Relaxed structures from a DFT study of Mg on Al's site next to O on N's site in AlN (P63mc)

They can include metastable forms, forms that only their symmetry keeps from distorting, and reference structures, such as a clean host or a free molecule. Many lattices were held, and may come from another functional. Learned potentials proposed many of the starting structures, and made any amorphous part.

A supercell with the defect (79 Al, 1 Mg, 79 N and 1 O atoms), relaxed in r2SCAN:
160
Lattice="-12.4285 0 0 6.2142 -5.3817 9.9579 -1.5536 13.4542 0" pbc="T T T"
Al -9.334 1.82 0
Al -6.219 1.794 -0.001
Al -3.104 1.792 0.001
Al -7.762 4.494 0.003
Al -4.663 4.48 0.002
Al -1.558 4.492 0.003
Al -12.43 7.18 0
Al -9.315 7.168 0.001
Al -6.209 7.175 0.001
Al -3.116 7.167 0.005
Al -10.859 9.815 0.004
Al -7.755 9.86 0.002
Al -4.659 9.866 0
Al -1.58 9.864 0.001
Al -9.272 12.569 0.005
Al -6.212 12.559 0.003
N -7.78 -0.908 1.881
N -4.667 -0.897 1.9
N -1.555 -0.899 1.902
N -9.32 1.8 1.903
N -6.22 1.789 1.898
N -3.109 1.793 1.902
N 0.001 1.797 1.904
N -10.875 4.489 1.899
N -7.765 4.489 1.904
N -4.663 4.483 1.906
N -1.555 4.488 1.905
N -9.32 7.179 1.899
N -6.212 7.176 1.903
N -3.111 7.171 1.908
N 0.002 7.183 1.899
N -10.871 9.882 1.88
N -7.765 9.866 1.899
N -4.662 9.866 1.902
N -1.557 9.862 1.904
N -10.863 -0.904 2.016
Al -10.874 0.891 2.5
Al -7.777 0.897 2.488
Al -4.662 0.897 2.489
Al -1.549 0.895 2.486
Al -9.322 3.59 2.489
Al -6.217 3.584 2.489
Al -3.106 3.586 2.49
Al 0.001 3.587 2.489
Al -10.875 6.28 2.488
Al -7.765 6.282 2.494
Al -4.663 6.276 2.497
Al -1.552 6.281 2.49
Al -9.319 8.973 2.489
Al -6.211 8.968 2.494
Al -3.107 8.969 2.491
Al -0.004 8.978 2.488
Al -10.884 11.666 2.529
Al -7.769 11.659 2.491
Al -4.659 11.663 2.489
Al -1.548 11.663 2.5
N -9.306 -1.803 4.419
N -6.216 -1.79 4.386
N -3.111 -1.791 4.387
N -0.011 -1.8 4.407
N -7.769 0.892 4.388
N -4.662 0.897 4.39
N -1.553 0.898 4.39
N 1.554 0.91 4.407
N -9.321 3.59 4.387
N -6.214 3.584 4.39
N -3.106 3.588 4.393
N 0 3.592 4.391
N -7.765 6.282 4.395
N -4.663 6.278 4.407
N -1.552 6.282 4.392
N 1.554 6.28 4.385
N -9.324 8.971 4.382
N -6.216 8.968 4.396
N -3.107 8.967 4.392
N 0.005 8.974 4.388
Al -7.764 -0.896 4.994
Al -4.662 -0.897 4.98
Al -1.556 -0.897 4.982
Al 1.552 -0.896 4.965
Al -9.322 1.797 4.982
Al -6.217 1.79 4.979
Al -3.105 1.79 4.976
Al 0 1.797 4.981
Al -7.77 4.483 4.975
Al -4.662 4.476 4.974
Al -1.55 4.485 4.976
Al 1.555 4.486 4.979
Al -9.324 7.178 4.976
Al -6.219 7.179 4.995
Al -3.103 7.179 4.974
Al 0.004 7.179 4.976
Al -7.773 9.87 4.978
Al -4.659 9.871 4.976
Al -1.554 9.867 4.983
Al 1.557 9.863 4.995
N -6.223 -3.582 6.867
N -3.099 -3.58 6.866
N 0.001 -3.593 6.884
N 3.107 -3.591 6.889
N -7.767 -0.893 6.888
N -4.662 -0.897 6.88
N -1.554 -0.894 6.881
N 1.553 -0.899 6.875
N -6.214 1.793 6.88
N -3.106 1.791 6.878
N -0.001 1.796 6.882
N 3.109 1.793 6.881
N -7.769 4.475 6.865
N -4.658 4.48 6.886
N -1.551 4.484 6.878
N 1.556 4.486 6.879
N -9.327 7.181 6.866
N -6.207 7.172 6.917
N -3.103 7.174 6.886
N 0.001 7.177 6.876
Al -4.646 6.27 7.402
Al -6.216 -1.793 7.476
Al -3.105 -1.79 7.472
Al 0.001 -1.793 7.464
Al 3.105 -1.793 7.469
Al -7.77 0.899 7.474
Al -4.661 0.896 7.469
Al -1.55 0.896 7.469
Al 1.554 0.893 7.465
Al -6.224 3.586 7.462
Al -3.097 3.579 7.462
Al 0.006 3.587 7.468
Al 3.107 3.585 7.472
Al -7.791 6.265 7.479
Al -1.542 6.275 7.462
Al 1.556 6.281 7.47
Al -6.215 8.999 7.48
Al -3.111 8.978 7.463
Al 0.001 8.969 7.474
Al 3.11 8.968 7.475
N -4.653 -4.362 9.33
N -7.868 6.21 9.33
O -4.53 6.202 9.305
N -1.569 -4.498 9.366
N 1.548 -4.485 9.373
N 4.662 -4.485 9.373
N -6.225 -1.771 9.372
N -3.094 -1.767 9.37
N -0.003 -1.798 9.369
N 3.105 -1.793 9.372
N -4.66 0.907 9.369
N -1.548 0.904 9.37
N 1.55 0.888 9.369
N 4.659 0.906 9.374
N -6.209 3.607 9.365
N -3.097 3.587 9.364
N 0.002 3.586 9.368
N 3.093 3.564 9.371
N -1.553 6.272 9.364
N 1.532 6.278 9.368
Mg -6.241 7.192 9.949
Al -6.206 -3.573 9.956
Al -4.662 -0.892 9.956
Al 3.102 7.163 9.954
